Relaxed structures: R-3m MgCN2(01-12) on Pm-3m Ca3BiN(100)

3 cells of MgCN2(01-12) on 2 of Ca3BiN(100), with [01-1-1] along [001]; the film is strained by +0.3% and −3.7% in the plane and +2.6% along its normal. The learned potential PET-MAD placed the film on the substrate, for up to three pairs of terminations. DFT then relaxed up to 6 Å on each side of the interface, with the rest of the substrate held and the rest of the film rigid, and the same atoms of each slab alone.

The interface (10 Bi, 21 C, 30 Ca, 21 Mg and 52 N atoms), relaxed in r2SCAN+rVV10:
134
Lattice="0 4.8769 0 -9.7538 0 0 0 0 57.6" pbc="T T F"
Ca -2.958 4.874 7.14
N -2.409 2.435 7.207
Ca -0.311 2.439 7.213
Bi -9.688 4.876 9.383
Ca -2.73 2.436 9.504
Ca -7.141 2.438 9.648
Bi -4.941 4.874 9.694
Ca -2.431 0 11.95
Ca -0.027 2.438 11.893
Ca -7.326 0.001 11.989
N -7.326 2.437 11.95
N -2.426 2.437 12.008
Ca -4.856 2.437 12.059
Bi -4.877 0 14.407
Bi 0 0 14.407
Ca -7.315 2.438 14.407
Ca -2.438 2.438 14.407
Ca -7.315 0 16.845
Ca -2.438 0 16.845
N -7.315 2.438 16.845
Ca -4.877 2.438 16.845
N -2.438 2.438 16.845
Ca 0 2.438 16.845
Bi -4.877 0 19.284
Bi 0 0 19.284
Ca -7.315 2.438 19.284
Ca -2.438 2.438 19.284
Ca -7.315 0 21.722
Ca -2.438 0 21.722
N -7.315 2.438 21.722
Ca -4.877 2.438 21.722
N -2.438 2.438 21.722
Ca 0 2.438 21.722
Bi -4.877 0 24.161
Bi 0 0 24.161
Ca -7.315 2.438 24.161
Ca -2.438 2.438 24.161
Ca -9.738 2.44 26.518
Ca -7.318 0.001 26.625
Ca -2.449 0.003 26.57
N -7.317 2.44 26.607
N -2.443 2.441 26.616
Ca -4.908 2.443 26.674
Ca -2.266 2.443 28.906
Bi -0.063 4.875 28.903
Bi -4.826 0.035 29.103
Ca -7.579 2.424 29.064
Ca -7.706 0.005 31.331
Ca -5.09 2.541 31.282
N -7.207 2.364 31.491
N -5.367 4.179 33.267
Mg -7.171 2.768 33.55
N -2.217 4.244 33.468
N -8.741 4.277 33.465
C -5.349 0.409 33.785
C -2.202 0.488 33.928
C -8.767 0.495 33.997
Mg -0.584 3.015 34.041
Mg -3.777 3.018 34.165
N -5.345 1.539 34.284
N -2.184 1.626 34.412
N -8.777 1.614 34.497
N -7.041 3.393 36.018
N -0.583 3.415 36.123
N -3.84 3.383 36.166
Mg -5.489 2.042 36.583
Mg -8.666 2.076 36.603
Mg -2.178 2.054 36.637
C -7.054 4.479 36.57
C -3.832 4.499 36.663
C -0.576 4.515 36.651
N -7.068 0.699 37.126
N -3.823 0.732 37.158
N -0.567 0.738 37.176
N -8.698 2.545 38.762
N -5.447 2.545 38.762
N -2.196 2.545 38.762
Mg -7.072 1.212 39.282
Mg -3.821 1.212 39.282
Mg -0.57 1.212 39.282
C -8.698 3.65 39.282
C -5.447 3.65 39.282
C -2.196 3.65 39.282
N -8.698 4.755 39.801
N -5.447 4.755 39.801
N -2.196 4.755 39.801
N -7.073 1.545 41.439
N -3.821 1.545 41.439
N -0.57 1.545 41.439
Mg -8.698 0.212 41.959
Mg -5.447 0.212 41.959
Mg -2.195 0.212 41.959
C -7.073 2.65 41.959
C -3.821 2.65 41.959
C -0.57 2.65 41.959
N -7.072 3.755 42.478
N -3.821 3.755 42.478
N -0.57 3.755 42.478
N -8.698 0.545 44.116
N -5.447 0.545 44.116
N -2.196 0.545 44.116
C -8.698 1.65 44.635
C -5.447 1.65 44.635
C -2.196 1.65 44.635
Mg -7.072 4.089 44.635
Mg -3.821 4.089 44.635
Mg -0.57 4.089 44.635
N -8.698 2.755 45.155
N -5.447 2.755 45.155
N -2.196 2.755 45.155
N -7.073 4.599 46.747
N -3.822 4.599 46.747
N -0.571 4.599 46.747
C -7.073 0.821 47.27
C -3.822 0.821 47.27
C -0.571 0.821 47.27
Mg -8.699 3.269 47.315
Mg -5.447 3.269 47.315
Mg -2.196 3.269 47.315
N -7.073 1.918 47.797
N -3.822 1.918 47.797
N -0.571 1.918 47.797
N -8.698 3.698 49.505
N -5.446 3.698 49.505
N -2.195 3.698 49.505
Mg -7.071 2.308 49.887
Mg -3.82 2.308 49.887
Mg -0.569 2.308 49.887
C -8.696 4.833 49.995
C -5.445 4.833 49.995
C -2.194 4.833 49.995
N -8.696 1.072 50.46
N -5.445 1.072 50.46
N -2.194 1.072 50.46

The strained slab of R-3m MgCN2(01-12) alone (21 C, 21 Mg and 42 N atoms), relaxed in r2SCAN+rVV10:
84
Lattice="0 4.8769 0 -9.7538 0 0 0 0 30.24" pbc="T T F"
N -8.711 4.238 6.601
N -5.46 4.238 6.601
N -2.208 4.238 6.601
C -8.711 0.479 7.072
C -5.46 0.479 7.072
C -2.209 0.479 7.072
Mg -7.085 3.009 7.195
Mg -3.834 3.009 7.195
Mg -0.583 3.009 7.195
N -8.711 1.616 7.56
N -5.46 1.616 7.56
N -2.209 1.616 7.56
N -7.086 3.392 9.277
N -3.835 3.392 9.277
N -0.583 3.392 9.277
Mg -8.712 2.045 9.764
Mg -5.46 2.045 9.764
Mg -2.209 2.045 9.764
C -7.086 4.495 9.801
C -3.835 4.494 9.801
C -0.584 4.495 9.801
N -7.086 0.72 10.324
N -3.835 0.719 10.324
N -0.584 0.72 10.324
N -8.712 2.551 11.925
N -5.46 2.551 11.925
N -2.209 2.551 11.925
Mg -7.086 1.218 12.445
Mg -3.834 1.218 12.445
Mg -0.583 1.218 12.445
C -8.712 3.656 12.445
C -5.46 3.656 12.445
C -2.209 3.656 12.445
N -8.712 4.761 12.965
N -5.46 4.761 12.965
N -2.209 4.761 12.965
N -7.086 1.551 14.602
N -3.835 1.551 14.602
N -0.584 1.551 14.602
Mg -8.711 0.218 15.122
Mg -5.46 0.218 15.122
Mg -2.209 0.218 15.122
C -7.086 2.656 15.122
C -3.835 2.656 15.122
C -0.584 2.656 15.122
N -7.086 3.761 15.641
N -3.835 3.761 15.641
N -0.583 3.761 15.641
N -8.712 0.551 17.279
N -5.46 0.551 17.279
N -2.209 0.551 17.279
C -8.712 1.656 17.799
C -5.46 1.656 17.799
C -2.209 1.656 17.799
Mg -7.086 4.095 17.798
Mg -3.834 4.095 17.798
Mg -0.583 4.095 17.798
N -8.712 2.761 18.318
N -5.46 2.761 18.318
N -2.209 2.761 18.318
N -7.087 4.605 19.91
N -3.835 4.605 19.91
N -0.584 4.605 19.91
C -7.087 0.828 20.433
C -3.835 0.828 20.433
C -0.584 0.828 20.433
Mg -8.712 3.275 20.478
Mg -5.461 3.275 20.478
Mg -2.21 3.275 20.478
N -7.087 1.924 20.96
N -3.835 1.924 20.96
N -0.584 1.924 20.96
N -8.711 3.704 22.668
N -5.46 3.704 22.668
N -2.208 3.704 22.668
Mg -7.085 2.314 23.05
Mg -3.833 2.314 23.05
Mg -0.582 2.314 23.05
C -8.71 4.839 23.158
C -5.459 4.839 23.158
C -2.207 4.839 23.158
N -8.71 1.078 23.623
N -5.459 1.078 23.623
N -2.207 1.078 23.623

The interface (10 Bi, 21 C, 30 Ca, 21 Mg and 52 N atoms), relaxed in r2SCAN+rVV10:
134
Lattice="0 4.8769 0 -9.7538 0 0 0 0 57.6" pbc="T T F"
Ca -2.229 2.439 7.019
Bi -0.25 4.872 6.986
Ca -7.418 0 9.117
Ca -9.584 2.435 9.158
N -2.609 2.434 9.291
N -7.249 2.434 9.491
Ca -2.311 4.875 9.452
Ca -4.941 2.437 9.635
Ca -7.392 2.436 11.813
Ca -2.379 2.436 11.819
Bi -4.867 4.875 11.825
Bi -0.002 4.875 11.858
Ca -7.315 0 14.255
Ca -2.438 0 14.255
N -7.315 2.438 14.255
Ca -4.877 2.438 14.255
N -2.438 2.438 14.255
Ca 0 2.438 14.255
Bi -4.877 0 16.693
Bi 0 0 16.693
Ca -7.315 2.438 16.693
Ca -2.438 2.438 16.693
Ca -7.315 0 19.132
Ca -2.438 0 19.132
N -7.315 2.438 19.132
Ca -4.877 2.438 19.132
N -2.438 2.438 19.132
Ca 0 2.438 19.132
Bi -4.877 0 21.57
Bi 0 0 21.57
Ca -7.315 2.438 21.57
Ca -2.438 2.438 21.57
Ca -7.315 0 24.009
Ca -2.438 0 24.009
N -7.315 2.438 24.009
Ca -4.877 2.438 24.009
N -2.438 2.438 24.009
Ca 0 2.438 24.009
Ca -7.267 2.435 26.448
Ca -2.497 2.435 26.431
Bi -4.885 4.874 26.424
Bi -9.737 4.872 26.47
N -2.365 2.429 28.729
Ca -0.051 2.431 28.697
Ca -7.179 4.871 28.837
N -7.466 2.432 29.013
Ca -2.536 4.868 29.023
Ca -4.707 2.425 29.074
Bi -5.027 4.842 31.156
Ca -7.063 2.425 31.375
N -9.001 2.104 33.368
N -2.541 2.153 33.564
N -5.98 2.172 33.675
Mg -4.223 0.865 33.944
C -9.062 3.205 33.909
C -2.561 3.265 34.042
Mg -0.988 0.89 34.131
C -5.916 3.27 34.194
Mg -7.462 0.82 34.256
N -9.113 4.309 34.453
N -2.58 4.397 34.541
N -5.851 4.386 34.698
N -4.213 1.322 36.2
N -0.928 1.292 36.209
N -7.533 1.276 36.285
C -0.955 2.388 36.749
Mg -2.621 4.83 36.7
C -7.511 2.384 36.798
C -4.214 2.407 36.755
Mg -9.119 4.806 36.783
Mg -5.819 4.845 36.781
N -7.488 3.487 37.313
N -4.218 3.498 37.312
N -0.98 3.481 37.289
N -9.108 0.439 38.909
N -5.856 0.439 38.909
N -2.605 0.439 38.909
C -9.108 1.544 39.428
C -5.856 1.544 39.428
C -2.605 1.544 39.428
Mg -7.482 3.982 39.428
Mg -4.231 3.982 39.428
Mg -0.979 3.982 39.428
N -9.108 2.649 39.948
N -5.856 2.649 39.948
N -2.605 2.649 39.948
N -7.482 4.316 41.586
N -4.231 4.316 41.586
N -0.98 4.316 41.586
C -7.482 0.544 42.105
C -4.231 0.544 42.105
C -0.98 0.544 42.105
Mg -9.107 2.983 42.105
Mg -5.856 2.983 42.105
Mg -2.605 2.983 42.105
N -7.482 1.649 42.625
N -4.231 1.649 42.625
N -0.98 1.649 42.625
N -9.108 3.316 44.262
N -5.856 3.316 44.262
N -2.605 3.316 44.262
Mg -7.482 1.983 44.782
Mg -4.231 1.983 44.782
Mg -0.979 1.983 44.782
C -9.108 4.421 44.782
C -5.856 4.421 44.782
C -2.605 4.421 44.782
N -9.108 0.649 45.302
N -5.856 0.649 45.302
N -2.605 0.649 45.302
N -7.483 2.493 46.893
N -4.231 2.493 46.893
N -0.98 2.493 46.893
C -7.483 3.592 47.416
C -4.231 3.592 47.416
C -0.98 3.592 47.416
Mg -9.108 1.163 47.462
Mg -5.857 1.163 47.462
Mg -2.606 1.163 47.462
N -7.483 4.689 47.944
N -4.231 4.689 47.944
N -0.98 4.689 47.944
N -9.107 1.592 49.652
N -5.856 1.592 49.652
N -2.604 1.592 49.652
Mg -7.481 0.202 50.034
Mg -4.229 0.202 50.034
Mg -0.978 0.202 50.034
C -9.106 2.727 50.142
C -5.855 2.727 50.142
C -2.603 2.727 50.142
N -9.106 3.843 50.606
N -5.855 3.843 50.606
N -2.603 3.843 50.606
